Relaxed point defects in SrCaTi2O6 (Pmn21)

Each is one defect in a periodic cell, named by the atoms that it adds and removes. Nearby atoms may have rearranged, and its site needn't be the most stable one. Unless it was free, the lattice is the bulk crystal's, which may come from another functional.

One O vacancy (Ca8O47Sr8Ti16, charge +2), loosely relaxed in r2SCAN:
79
Lattice="7.7172 5.4792 -5.4745 7.7172 -5.4792 -5.4745 -7.7172 5.4792 -5.4745" pbc="T T T"
O 7.734 4.056 -13.955
Ti 5.798 4.127 -13.717
Sr 3.842 6.773 -13.669
O 3.868 4.144 -13.395
O 6.051 5.645 -12.514
O 1.784 2.836 -12.201
O 5.999 2.847 -12.228
O 9.455 2.824 -12.249
O 11.557 1.373 -11.204
Ti 5.83 1.274 -11.116
O 3.871 6.793 -11.135
O 3.961 1.668 -10.977
Ca 3.72 4.116 -11.027
Sr 7.756 4.192 -10.984
Ti 5.814 6.824 -10.983
Sr 0.026 9.636 -10.963
Ti 1.919 1.389 -10.919
Ti 9.644 1.393 -10.947
Ti 1.918 6.844 -10.938
O 0.003 1.339 -10.597
O -0.004 6.839 -10.648
O 7.61 1.503 -10.464
O 2.223 -0.162 -9.77
O 13.268 -0.171 -9.791
O 5.556 5.062 -9.822
O 5.544 -0.129 -9.739
O 9.818 -0.126 -9.714
O 2.102 5.335 -9.684
O 9.895 2.667 -9.509
O 2.124 8.124 -9.502
O 2.02 2.618 -9.418
O 7.709 3.964 -8.483
O 7.718 -1.453 -8.427
O -0.048 4.016 -8.426
Ti -1.943 4.089 -8.265
Ca 0.056 7.016 -8.255
Ti 5.771 -1.359 -8.223
Ti 9.642 -1.358 -8.234
Ti 1.934 -1.341 -8.232
Sr 3.834 1.302 -8.226
Ca 0.031 1.528 -8.183
Ti 1.928 4.118 -8.188
Sr 3.823 6.802 -8.219
Ca 7.813 1.468 -8.084
Ti 5.836 4.268 -8.128
O 3.857 -1.345 -7.864
O 3.87 4.103 -7.885
O -3.846 4.169 -7.823
O 6.034 0.118 -6.992
O 9.445 0.109 -6.956
O 1.698 0.176 -7.023
O 1.614 5.628 -6.956
O -1.653 5.652 -7.037
O 6.093 5.674 -7.05
O 5.972 2.752 -6.927
O 9.508 2.808 -6.762
O 5.954 -2.651 -6.722
O -1.781 2.822 -6.713
O 1.731 2.851 -6.705
O 3.857 1.441 -5.721
Ca 3.845 -1.506 -5.472
Sr 7.718 -1.299 -5.484
Ti 1.925 1.36 -5.476
Ti 5.768 1.351 -5.508
Sr -0.004 4.152 -5.46
Ti 5.78 -4.083 -5.442
Ca -3.856 3.879 -5.429
Ca 3.8 3.968 -5.417
O -0.007 1.309 -5.088
O 2.199 -0.152 -4.262
O 5.532 -0.172 -4.273
O 5.617 2.647 -4.059
O 5.554 -2.861 -4
O -2.123 2.595 -3.993
O 2.112 2.639 -4.002
Ti 1.957 -1.342 -2.747
Sr 3.849 1.34 -2.738
Ca 0.056 1.595 -2.69
O 1.709 0.169 -1.522

One Ti vacancy (Ca8O48Sr8Ti15, charge -4), loosely relaxed in r2SCAN:
79
Lattice="7.7172 5.4792 -5.4745 7.7172 -5.4792 -5.4745 -7.7172 5.4792 -5.4745" pbc="T T T"
O 7.725 4.012 -14.048
Ti 5.819 4.126 -13.678
Ti 9.652 4.097 -13.698
O 3.867 4.159 -13.282
O 6.101 5.694 -12.601
O 6.028 2.878 -12.22
O 9.38 2.893 -12.166
O 1.712 8.356 -12.139
O 3.863 1.404 -11.253
O 11.561 1.432 -11.267
O 3.838 7.015 -11.259
Ti 13.493 1.344 -10.969
Ti 9.636 1.362 -10.97
Ti 1.943 6.855 -10.961
Ti 1.922 1.348 -10.941
Ti 5.78 1.34 -10.916
Ti 5.792 6.817 -10.929
Ca 3.908 3.842 -10.847
Sr 7.607 4.192 -10.82
O 7.752 1.308 -10.534
O 0.021 1.381 -10.52
O 0.021 6.76 -10.496
O 5.433 5.316 -10.017
O 2.199 -0.198 -9.774
O 5.528 -0.245 -9.809
O 9.951 -0.204 -9.781
O 13.22 -0.21 -9.801
O 2.249 5.271 -9.791
O 5.615 2.507 -9.558
O 2.18 2.602 -9.474
O 9.936 2.618 -9.476
O 2.203 8.049 -9.391
O -2.158 8.057 -9.408
O 7.721 -1.495 -8.457
O -0.018 4.01 -8.524
O 7.86 4.065 -8.439
Sr 4.018 6.493 -8.252
Ti 5.772 -1.363 -8.171
Ti 9.656 -1.346 -8.216
Sr 11.584 1.27 -8.224
Sr 3.929 1.403 -8.184
Ca -0.009 1.605 -8.167
Ca 7.481 1.804 -8.177
Ti -1.933 4.124 -8.212
Ti 1.958 4.119 -8.217
Ti 9.635 4.117 -8.244
Ca 0.004 7.051 -8.157
O 3.847 -1.253 -7.823
O -3.829 4.168 -7.757
O 3.682 4.078 -7.716
O 6.082 0.202 -7.067
O -1.6 5.675 -7.082
O 1.622 0.167 -7.028
O 9.371 0.199 -7.036
O 1.599 5.683 -7.033
O 6.14 5.881 -6.98
O 9.456 -2.608 -6.717
O 1.598 2.8 -6.732
O -1.686 2.882 -6.728
O 5.928 -2.485 -6.65
O 5.981 2.779 -6.589
O 3.825 1.438 -5.731
Sr 7.626 4.275 -5.657
Sr 7.731 -1.261 -5.486
Ti 1.917 1.343 -5.508
Ti 5.827 1.395 -5.46
Ca 3.94 3.883 -5.47
Sr -0.005 4.205 -5.469
Ca 3.879 -1.577 -5.438
Ca -3.865 3.909 -5.427
O -0.002 1.292 -5.049
O 2.236 -0.185 -4.291
O 5.473 -0.227 -4.307
O 5.537 -2.867 -3.962
O 2.134 2.617 -3.988
O -2.133 2.578 -3.94
Sr 3.852 1.249 -2.758
Ca 0.025 1.515 -2.712
O 1.677 0.22 -1.541

One Ti vacancy (Ca8O48Sr8Ti15, charge -3, atomic moments summing to 0.9 μB), loosely relaxed in r2SCAN:
79
Lattice="7.7172 5.4792 -5.4745 7.7172 -5.4792 -5.4745 -7.7172 5.4792 -5.4745" pbc="T T T"
O 7.733 3.999 -14.095
Ti 5.85 4.151 -13.673
Sr 3.877 6.749 -13.675
O 3.868 4.166 -13.309
O 6.148 5.69 -12.599
O 6.045 2.87 -12.267
O 1.751 2.887 -12.187
O 9.379 2.913 -12.157
O 1.874 8.336 -12.081
O 11.564 1.436 -11.274
O 3.861 1.411 -11.25
O 3.907 6.825 -11.19
Ti 13.486 1.329 -10.986
Ti 9.64 1.361 -10.965
Ti 1.913 1.316 -10.936
Ti 5.767 1.354 -10.932
Ca 3.809 3.819 -10.906
Ti 1.898 6.845 -10.904
Sr 7.577 4.139 -10.775
O 0.021 1.383 -10.564
O 7.761 1.334 -10.538
O 0.021 6.787 -10.51
O 5.254 5.356 -10.052
O 2.194 -0.202 -9.782
O 5.534 -0.197 -9.791
O 9.948 -0.193 -9.78
O 13.231 -0.2 -9.81
O 2.197 5.252 -9.779
O 5.624 2.589 -9.622
O 2.155 2.588 -9.455
O 9.972 2.616 -9.47
O 2.214 8.025 -9.377
O 7.718 -1.469 -8.468
O -0.032 4.009 -8.504
O 7.901 3.967 -8.368
Ti -1.936 4.155 -8.259
Sr 3.995 6.525 -8.254
Ti 1.924 -1.364 -8.201
Ti 5.776 -1.337 -8.155
Ti 9.655 -1.327 -8.202
Sr 3.971 1.457 -8.197
Ca 0.016 1.598 -8.223
Ca 7.511 1.715 -8.19
Ti 1.95 4.107 -8.206
Ca 0.005 7.061 -8.142
O 3.843 -1.257 -7.847
O 3.665 4.074 -7.696
O -3.802 4.172 -7.736
O -1.598 5.678 -7.075
O 1.607 0.165 -7.026
O 6.077 0.182 -7.046
O 9.35 0.204 -7.035
O 1.602 5.692 -7.026
O 6.13 5.87 -7.003
O 5.931 -2.5 -6.673
O 1.557 2.787 -6.707
O -1.681 2.864 -6.705
O 5.964 2.74 -6.638
O 3.806 1.427 -5.739
Sr 7.627 4.252 -5.714
Ca 3.872 -1.585 -5.46
Sr 7.715 -1.275 -5.48
Ti 1.929 1.345 -5.502
Ti 5.798 1.422 -5.453
Ti -1.825 1.455 -5.486
Sr 0.003 4.264 -5.473
Ca -3.877 3.919 -5.393
Ca 3.917 3.911 -5.441
O -0.028 1.202 -4.976
O 2.24 -0.203 -4.284
O 5.47 -0.23 -4.308
O 5.55 -2.87 -3.955
O -2.126 2.609 -3.979
O 2.107 2.609 -3.989
O 5.541 2.593 -3.972
Ti 1.965 -1.371 -2.78
Sr 3.85 1.272 -2.753
Ca 0.042 1.577 -2.658
O 1.686 0.224 -1.549

One interstitial O atom (Ca8O49Sr8Ti16, charge -2), loosely relaxed in r2SCAN:
81
Lattice="7.7172 5.4792 -5.4745 7.7172 -5.4792 -5.4745 -7.7172 5.4792 -5.4745" pbc="T T T"
O 7.714 3.988 -14.038
Ti 5.819 4.124 -13.703
O 3.859 4.088 -13.441
O 6.038 5.597 -12.512
O 6.011 2.846 -12.222
O 9.402 2.876 -12.226
O 1.768 8.314 -12.202
O 3.86 6.824 -11.261
O 3.859 1.557 -11.108
O 11.577 1.602 -11.113
Ca 3.861 4.168 -11.086
Ti 9.63 1.331 -11.006
Ti 13.519 1.333 -11.008
Ti 1.919 1.388 -10.911
Ti 5.796 1.388 -10.911
Sr 0.036 4.16 -10.87
Sr 7.681 4.159 -10.867
Ti 1.925 6.85 -10.936
O -0.027 1.199 -10.666
O 7.746 1.198 -10.661
O -0.004 6.811 -10.635
O 2.23 -0.224 -9.795
O 5.487 -0.225 -9.795
O 9.913 -0.198 -9.778
O 13.242 -0.196 -9.777
O 2.166 5.314 -9.76
O 5.552 5.313 -9.758
O -1.989 2.599 -9.458
O 9.709 2.6 -9.459
O 2.15 8.083 -9.504
O 1.748 2.503 -9.433
O 5.969 2.505 -9.434
O 3.858 3.422 -9.009
O 7.722 -1.492 -8.563
O -0.001 4.127 -8.353
O 7.72 4.126 -8.351
Sr 3.859 1.172 -8.288
Sr 11.575 1.342 -8.295
Ti 9.614 -1.356 -8.227
Ti 1.899 -1.347 -8.223
Ti 5.816 -1.347 -8.225
Ca -0.031 1.593 -8.236
Ca 7.745 1.595 -8.236
Ti -1.872 4.122 -8.227
Ti 2.245 4.112 -8.189
Ti 5.471 4.112 -8.189
Ti 9.591 4.124 -8.226
Sr -3.859 6.746 -8.156
Ca -0.023 6.943 -8.184
Sr 3.857 6.927 -8.148
O -3.856 4.088 -7.939
O 3.86 -1.385 -7.826
O 3.855 4.716 -7.21
O 1.624 0.168 -7.087
O 6.093 0.169 -7.087
O 1.642 5.722 -7.061
O 6.069 5.72 -7.06
O 9.398 0.121 -7.041
O -1.765 5.657 -7.029
O 6.034 -2.605 -6.752
O 9.428 -2.629 -6.744
O -1.763 2.831 -6.727
O 1.867 2.859 -6.735
O 5.848 2.859 -6.736
O 3.859 1.271 -5.758
Sr 0.033 4.182 -5.588
Sr 7.685 4.181 -5.588
Ti 1.934 1.341 -5.494
Ti 5.781 1.34 -5.496
Ti -1.925 1.37 -5.46
Ca -3.861 3.922 -5.532
Ca 3.857 -1.501 -5.412
O 0.006 1.33 -5.158
Ca 3.86 3.821 -5.208
O 2.148 -0.208 -4.326
O 5.572 -0.208 -4.326
O 2.135 2.55 -4.009
O -2.149 2.603 -4.028
O 5.583 2.55 -4.009
Ca 0.018 1.465 -2.708
O 1.768 0.179 -1.559

One interstitial O atom (Ca8O49Sr8Ti16, charge -1, atomic moments summing to 0.9 μB), loosely relaxed in r2SCAN:
81
Lattice="7.7172 5.4792 -5.4745 7.7172 -5.4792 -5.4745 -7.7172 5.4792 -5.4745" pbc="T T T"
O 7.716 3.985 -14.021
Ti 5.813 4.132 -13.696
O 3.859 4.094 -13.41
O 6.047 5.6 -12.517
O 6.012 2.836 -12.233
O 9.417 2.857 -12.233
O 11.577 1.528 -11.157
O 3.86 6.805 -11.246
O 3.859 1.589 -11.079
Ti 9.628 1.334 -10.997
Ti 13.522 1.335 -10.998
Ca 3.858 4.137 -11.026
Ti 1.914 1.39 -10.917
Ti 5.8 1.39 -10.917
Sr 0.02 4.163 -10.901
Sr 7.697 4.163 -10.9
Ti 1.918 6.856 -10.945
O -0.026 1.209 -10.652
O 7.745 1.209 -10.651
O -0.006 6.802 -10.629
O 2.224 -0.212 -9.79
O 5.494 -0.212 -9.789
O 9.914 -0.205 -9.781
O 13.24 -0.205 -9.781
O 2.16 5.301 -9.762
O 5.56 5.301 -9.761
O 1.771 2.538 -9.452
O 5.947 2.539 -9.454
O -2.018 2.598 -9.474
O 9.736 2.598 -9.475
O 2.142 8.091 -9.524
O 3.859 3.476 -8.807
O 7.72 -1.494 -8.547
O -0.001 4.111 -8.373
O 7.72 4.11 -8.373
Sr 3.858 1.168 -8.273
Sr 11.575 1.329 -8.282
Ti 1.899 -1.343 -8.222
Ti 5.815 -1.342 -8.223
Ti 9.619 -1.348 -8.221
Ca -0.026 1.58 -8.235
Ca 7.741 1.58 -8.236
Ti -1.902 4.125 -8.232
Ti 2.072 4.135 -8.192
Ti 5.645 4.134 -8.192
Ti 9.62 4.126 -8.232
Sr 3.858 6.936 -8.194
Ca -0.038 6.971 -8.182
Sr -3.86 6.763 -8.143
O -3.857 4.083 -7.926
O 3.86 -1.39 -7.84
O 3.859 4.693 -7.325
O 1.637 0.164 -7.083
O 6.081 0.163 -7.082
O 1.611 5.695 -7.06
O 6.106 5.693 -7.058
O 9.39 0.121 -7.044
O -1.77 5.646 -7.026
O 6.02 -2.625 -6.76
O 9.425 -2.642 -6.756
O -1.761 2.821 -6.747
O 9.48 2.821 -6.747
O 1.837 2.867 -6.732
O 5.883 2.867 -6.733
O 3.859 1.299 -5.762
Sr 0.005 4.18 -5.558
Sr 7.712 4.179 -5.557
Ti 1.935 1.349 -5.483
Ti 5.78 1.348 -5.484
Ti -1.92 1.376 -5.471
Ca -3.86 3.929 -5.512
Ca 3.856 -1.522 -5.432
O 0.008 1.323 -5.155
Ca 3.859 3.828 -5.237
O 2.158 -0.21 -4.321
O 5.561 -0.21 -4.321
O -2.139 2.611 -4.048
O 2.143 2.554 -4.013
O 5.575 2.553 -4.013
Ca 0.035 1.492 -2.707
O 1.77 0.167 -1.552

One interstitial Sr atom (Ca8O48Sr9Ti16, charge +2), loosely relaxed in r2SCAN:
81
Lattice="7.7172 5.4792 -5.4745 7.7172 -5.4792 -5.4745 -7.7172 5.4792 -5.4745" pbc="T T T"
O 7.721 3.84 -13.924
Ti 5.734 3.956 -13.709
Ti 9.71 3.959 -13.709
O 3.892 4.268 -13.391
O 6.143 5.788 -12.523
O 5.868 2.929 -12.156
O 9.578 2.929 -12.156
O 1.832 8.331 -12.212
O 1.949 2.955 -12.137
O 3.853 6.828 -11.216
Ti 1.992 1.3 -11.118
Ti 13.454 1.299 -11.12
O 3.863 1.472 -11.082
O 11.582 1.471 -11.084
Ti 5.79 1.318 -10.972
Ti 9.655 1.318 -10.972
Ca 3.883 3.938 -10.994
Sr 7.723 4.178 -10.988
Ti 1.921 6.727 -11.017
Sr 0.007 4.045 -10.925
Ti 5.712 6.755 -10.896
O 7.723 1.387 -10.68
O 0.006 6.864 -10.627
O 2.064 -0.212 -9.863
O 13.385 -0.214 -9.866
O 5.602 -0.176 -9.764
O 9.843 -0.174 -9.762
O 2.148 5.262 -9.797
O 5.561 5.258 -9.815
O 2.185 8.076 -9.47
O -1.816 2.533 -9.351
O 5.675 2.596 -9.447
O 9.772 2.598 -9.45
O 1.824 2.533 -9.348
Sr 0.005 0.617 -9.006
O 7.723 -1.545 -8.369
O 7.724 4.118 -8.378
Sr 3.805 1.281 -8.282
Sr 11.641 1.278 -8.283
Ca 7.728 1.48 -8.266
O 0.007 4.233 -8.261
Ti 5.772 -1.43 -8.221
Ti 9.674 -1.428 -8.223
Ti 5.781 4.017 -8.246
Ti 9.67 4.017 -8.245
Ti -1.949 4.073 -8.235
Ti 1.967 4.075 -8.234
Sr -3.81 6.692 -8.234
Sr 3.825 6.692 -8.234
Ca 0.007 6.846 -8.234
O -3.837 4.09 -8
O 3.852 4.09 -8
O 3.835 -1.21 -7.917
Ca 0.008 2.209 -7.164
O 6.085 0.196 -7.054
O 9.363 0.193 -7.05
O 5.868 5.684 -7.136
O 1.585 0.311 -7.046
O -1.766 5.745 -7.04
O 1.779 5.745 -7.04
O 5.781 -2.524 -6.661
O 5.898 2.855 -6.734
O -1.882 3.046 -6.553
O 1.896 3.048 -6.552
O 7.723 -4.101 -5.71
O 3.879 1.349 -5.742
Sr 7.726 3.95 -5.62
Ca 3.849 -1.54 -5.521
Ti 5.812 1.246 -5.545
Ca -3.862 3.887 -5.484
Ca 3.876 3.89 -5.48
Ti 2.025 1.278 -5.419
Sr 0.008 4.352 -5.324
O 0.007 1.456 -5.091
O 2.172 -0.222 -4.339
O 5.584 -0.219 -4.323
O 5.545 2.593 -3.996
O -2.187 2.593 -3.924
O 2.199 2.59 -3.921
Ca 0.005 1.396 -2.733
O 1.861 0.206 -1.66

One interstitial Sr atom (Ca8O48Sr9Ti16, charge +3, atomic moments summing to 0.9 μB), loosely relaxed in r2SCAN:
81
Lattice="7.7172 5.4792 -5.4745 7.7172 -5.4792 -5.4745 -7.7172 5.4792 -5.4745" pbc="T T T"
O 7.723 3.828 -13.912
Ti 5.737 3.96 -13.711
Ti 9.711 3.96 -13.711
O 3.894 4.264 -13.408
O 6.137 5.779 -12.525
O 5.856 2.918 -12.168
O 9.591 2.918 -12.168
O 1.835 8.337 -12.219
O 1.967 2.959 -12.125
O 3.858 6.831 -11.204
Ti 1.992 1.301 -11.115
Ti 13.458 1.302 -11.115
Ti 5.792 1.314 -10.957
Ti 9.657 1.314 -10.956
O 3.868 1.489 -11.049
O 11.579 1.489 -11.05
Ca 3.899 3.969 -11.005
Sr 7.724 4.165 -10.997
Ti 1.924 6.724 -11.016
Ti 5.724 6.754 -10.904
O 7.724 1.352 -10.741
O 0.006 6.857 -10.639
O 2.076 -0.206 -9.87
O 13.371 -0.206 -9.871
O 5.617 -0.174 -9.77
O 9.831 -0.173 -9.769
O 2.145 5.261 -9.802
O 5.582 5.266 -9.807
O 5.735 2.587 -9.451
O 9.712 2.587 -9.452
O 2.171 8.077 -9.478
O -1.754 2.544 -9.329
O 1.768 2.543 -9.33
Sr 0.007 0.621 -9
O 7.723 4.155 -8.354
O 7.724 -1.541 -8.333
Sr 3.815 1.277 -8.277
Sr 11.633 1.277 -8.277
Ca 7.726 1.43 -8.257
O 0.007 4.272 -8.25
Ti 5.772 -1.433 -8.21
Ti 9.679 -1.434 -8.209
Ti 5.798 4.017 -8.242
Ti 9.651 4.018 -8.242
Ti -1.99 4.092 -8.226
Ti 2.005 4.09 -8.227
Sr 3.835 6.713 -8.245
Ca 0.008 6.884 -8.236
O -3.848 4.073 -8.037
O 3.862 4.073 -8.037
O 3.836 -1.215 -7.934
Ca 0.007 2.22 -7.197
O 6.061 0.195 -7.055
O 9.386 0.194 -7.054
O 1.592 0.299 -7.05
O -1.778 5.725 -7.061
O 1.79 5.723 -7.06
O 5.84 5.674 -7.116
O 5.763 -2.519 -6.651
O 5.894 2.861 -6.742
O -1.892 3.049 -6.571
O 1.903 3.048 -6.57
O 7.723 -4.105 -5.708
O 3.872 1.353 -5.729
Sr 7.724 3.93 -5.601
Ca 3.832 -1.51 -5.533
Sr 7.725 -1.42 -5.48
Ti 5.807 1.245 -5.541
Ca -3.863 3.877 -5.463
Ca 3.877 3.878 -5.464
Ti 2.008 1.275 -5.431
Sr 0.008 4.293 -5.288
O 0.006 1.467 -5.094
O 2.15 -0.213 -4.333
O 5.585 -0.219 -4.328
O 5.557 2.597 -4.003
O -2.159 2.59 -3.918
O 2.17 2.59 -3.918
Sr 3.895 1.233 -2.771
Ca 0.007 1.387 -2.735
O 1.888 0.195 -1.642

One interstitial Ca atom (Ca9O48Sr8Ti16, charge +2), loosely relaxed in r2SCAN:
81
Lattice="7.7172 5.4792 -5.4745 7.7172 -5.4792 -5.4745 -7.7172 5.4792 -5.4745" pbc="T T T"
O 7.722 3.845 -13.932
Ti 5.737 3.96 -13.713
Ti 9.706 3.962 -13.711
O 3.891 4.267 -13.393
O 6.175 5.796 -12.568
O 5.861 2.939 -12.154
O 9.584 2.936 -12.155
O 1.837 8.341 -12.209
O 1.927 2.954 -12.122
O 3.869 6.839 -11.224
Ti 1.964 1.301 -11.081
Ti 13.48 1.302 -11.081
Ti 5.782 1.309 -10.964
Ti 9.66 1.308 -10.965
O 3.843 1.499 -11.031
O 11.6 1.494 -11.032
Ca 3.896 3.955 -10.996
Sr 7.723 4.162 -10.991
Ti 1.927 6.727 -11.018
Sr 0.007 4.047 -10.893
Ti 5.746 6.766 -10.933
O 7.723 1.363 -10.709
O 0.005 6.856 -10.62
O 2.026 -0.207 -9.845
O 5.601 -0.177 -9.768
O 9.842 -0.177 -9.767
O 13.421 -0.209 -9.847
O 2.164 5.255 -9.813
O 5.593 5.275 -9.821
O 2.191 8.074 -9.47
O 5.7 2.596 -9.442
O 9.744 2.597 -9.446
O -1.727 2.52 -9.295
O 1.736 2.521 -9.294
Ca 0.004 0.518 -9.018
O 7.723 -1.528 -8.36
O 7.722 4.119 -8.365
Sr 3.796 1.285 -8.289
Sr 11.647 1.285 -8.289
Ca 7.726 1.452 -8.277
O 0.004 4.325 -8.254
Ti 5.776 -1.431 -8.211
Ti 9.665 -1.43 -8.211
Ti 5.785 4.02 -8.245
Ti 9.664 4.019 -8.245
Ti -1.953 4.097 -8.234
Ti 1.966 4.097 -8.231
Sr 3.852 6.703 -8.23
Ca 0.003 6.842 -8.208
O -3.842 4.082 -8.019
O 3.851 4.084 -8.018
O 3.837 -1.212 -7.915
Ca 0.006 2.199 -7.337
O 6.069 0.203 -7.057
O 9.376 0.2 -7.055
O 1.55 0.317 -7.092
O 5.875 5.684 -7.106
O -1.818 5.755 -7.044
O 1.824 5.753 -7.045
O 5.889 2.867 -6.729
O 5.8 -2.524 -6.646
O -1.866 3.051 -6.571
O 1.874 3.051 -6.571
O 3.857 1.358 -5.749
O 7.723 -4.145 -5.604
Sr 7.723 3.945 -5.624
Ca 3.83 -1.526 -5.52
Ti 5.803 1.249 -5.545
Ti 1.984 1.288 -5.457
Ca -3.854 3.875 -5.483
Ca 3.865 3.879 -5.482
Sr 0.003 4.297 -5.326
O 0.003 1.484 -5.132
O 2.134 -0.203 -4.345
O 5.564 -0.226 -4.34
O 5.536 2.593 -3.994
O -2.158 2.593 -3.921
O 2.165 2.591 -3.922
Sr 3.874 1.224 -2.756
Ca 0.006 1.391 -2.735
O 1.851 0.201 -1.63

One interstitial Ca atom (Ca9O48Sr8Ti16, charge +3, atomic moments summing to 0.9 μB), loosely relaxed in r2SCAN:
81
Lattice="7.7172 5.4792 -5.4745 7.7172 -5.4792 -5.4745 -7.7172 5.4792 -5.4745" pbc="T T T"
O 7.722 3.854 -13.928
Ti 5.738 3.968 -13.709
Ti 9.706 3.968 -13.709
O 3.89 4.264 -13.407
O 6.169 5.789 -12.565
O 5.856 2.925 -12.163
O 9.587 2.923 -12.164
O 1.845 8.34 -12.214
O 1.941 2.951 -12.12
O 3.869 6.831 -11.208
Ti 1.967 1.304 -11.078
Ti 13.479 1.304 -11.079
Ti 5.785 1.311 -10.954
Ti 9.659 1.311 -10.954
O 3.853 1.498 -11.016
O 11.591 1.497 -11.017
Ca 3.901 3.975 -11.007
Sr 7.723 4.163 -10.998
Ti 1.927 6.73 -11.015
Sr 0.006 4.068 -10.937
Ti 5.747 6.762 -10.931
O 7.722 1.347 -10.749
O 0.004 6.854 -10.635
O 2.023 -0.197 -9.838
O 5.615 -0.174 -9.77
O 9.829 -0.174 -9.769
O 13.422 -0.198 -9.84
O 2.152 5.251 -9.809
O 5.601 5.275 -9.813
O 2.176 8.078 -9.475
O 5.74 2.591 -9.445
O 9.703 2.591 -9.447
O -1.697 2.526 -9.292
O 1.708 2.526 -9.292
Ca 0.005 0.52 -9.018
O 7.722 -1.525 -8.337
Sr 3.807 1.28 -8.276
Sr 11.636 1.28 -8.276
Ca 7.725 1.422 -8.266
O 7.722 4.153 -8.349
Ti 5.774 -1.432 -8.207
Ti 9.672 -1.432 -8.206
Ti 5.797 4.022 -8.243
Ti 9.649 4.022 -8.243
Ti -1.987 4.103 -8.227
Ti 1.998 4.101 -8.226
O 0.005 4.32 -8.247
Sr 3.853 6.722 -8.241
Ca 0.005 6.894 -8.227
O -3.85 4.075 -8.044
O 3.86 4.075 -8.044
O 3.837 -1.216 -7.932
Ca 0.006 2.192 -7.33
O 6.056 0.198 -7.053
O 9.388 0.196 -7.052
O 1.557 0.309 -7.089
O -1.802 5.733 -7.059
O 1.809 5.731 -7.059
O 5.857 5.678 -7.094
O 5.88 2.865 -6.736
O 5.786 -2.527 -6.645
O -1.877 3.045 -6.58
O 1.885 3.045 -6.579
O 3.858 1.352 -5.734
O 7.722 -4.14 -5.614
Sr 7.723 3.936 -5.617
Ca 3.826 -1.504 -5.534
Ti 1.982 1.284 -5.456
Ti 5.802 1.251 -5.541
Ca -3.859 3.873 -5.464
Ca 3.871 3.875 -5.464
Sr 0.005 4.264 -5.301
O 0.004 1.486 -5.138
O 2.126 -0.203 -4.338
O 5.575 -0.229 -4.335
O 5.549 2.599 -3.999
O -2.147 2.595 -3.924
O 2.155 2.594 -3.924
Sr 3.873 1.242 -2.765
Ca 0.005 1.393 -2.747
O 1.869 0.197 -1.618

One interstitial Ti atom (Ca8O48Sr8Ti17, charge +4), loosely relaxed in r2SCAN:
81
Lattice="7.7172 5.4792 -5.4745 7.7172 -5.4792 -5.4745 -7.7172 5.4792 -5.4745" pbc="T T T"
Ti 7.718 5.435 -14.284
O 7.732 3.652 -14.174
Ti 5.569 3.917 -13.7
Ti 9.877 3.923 -13.703
Sr 3.918 6.815 -13.715
O 3.819 4.222 -13.302
O 6.399 5.623 -12.858
O 5.866 2.891 -12.189
O 9.591 2.897 -12.182
O 1.945 8.281 -12.241
O 3.931 6.569 -11.267
O 3.781 1.289 -11.083
O 11.665 1.286 -11.072
Ti 1.908 1.334 -10.971
Ti 13.533 1.326 -10.967
Sr 7.723 4.19 -10.994
Ti 1.95 6.846 -10.982
Ti 5.783 1.348 -10.925
Ti 9.646 1.351 -10.923
Ca 3.843 4.059 -10.868
Sr 0.004 4.159 -10.86
O 0.024 6.92 -10.666
O 7.721 1.423 -10.619
O 0.008 1.278 -10.246
O 1.95 -0.261 -9.772
O 13.512 -0.268 -9.77
O 5.735 5.339 -9.755
O 5.617 -0.133 -9.696
O 9.822 -0.142 -9.701
O 2.122 5.388 -9.708
O -2.076 2.718 -9.46
O 2.089 2.728 -9.473
O 5.516 2.679 -9.517
O 9.921 2.672 -9.508
O 2.383 8.092 -9.531
O 7.719 -1.523 -8.522
O 7.723 3.86 -8.39
Ti 5.797 4.094 -8.292
Ti 9.646 4.094 -8.289
Ti -2.013 4.188 -8.257
Ti 2.02 4.19 -8.255
O 0.007 4.274 -8.311
Ti 5.855 -1.33 -8.16
Ti 9.579 -1.326 -8.161
Sr 3.794 1.341 -8.249
Ca 7.717 1.445 -8.219
Ca -0.005 6.759 -8.249
Sr -3.941 6.758 -8.139
Sr 3.942 6.756 -8.132
O -3.886 4.267 -7.935
O 3.899 4.263 -7.923
O 3.908 -1.238 -7.812
Ca -0.001 2.185 -7.651
O 1.324 0.154 -7.386
O 6.136 0.105 -6.986
O 9.322 0.105 -6.991
O 6.128 5.638 -6.994
O -1.765 5.708 -6.962
O 1.771 5.711 -6.96
O 9.404 -2.682 -6.754
O 5.798 2.791 -6.775
O 6.028 -2.678 -6.746
O -1.908 2.923 -6.693
O 1.911 2.922 -6.699
O 3.81 1.112 -5.796
Sr 7.719 3.978 -5.799
Ti 5.721 1.357 -5.526
Ca -3.855 4.077 -5.52
Ca 3.846 4.071 -5.514
Sr -0.001 4.31 -5.475
Ca 3.876 -1.449 -5.391
Ti -1.977 1.464 -5.396
Ti 1.954 1.46 -5.397
O 0.006 1.492 -5.299
O 2.007 -0.144 -4.295
O 5.617 -0.099 -4.242
O 5.366 2.603 -4.058
O -2.202 2.629 -4.015
O 2.201 2.623 -4.023
Ca -0.004 1.491 -2.767
O 1.597 0.156 -1.527
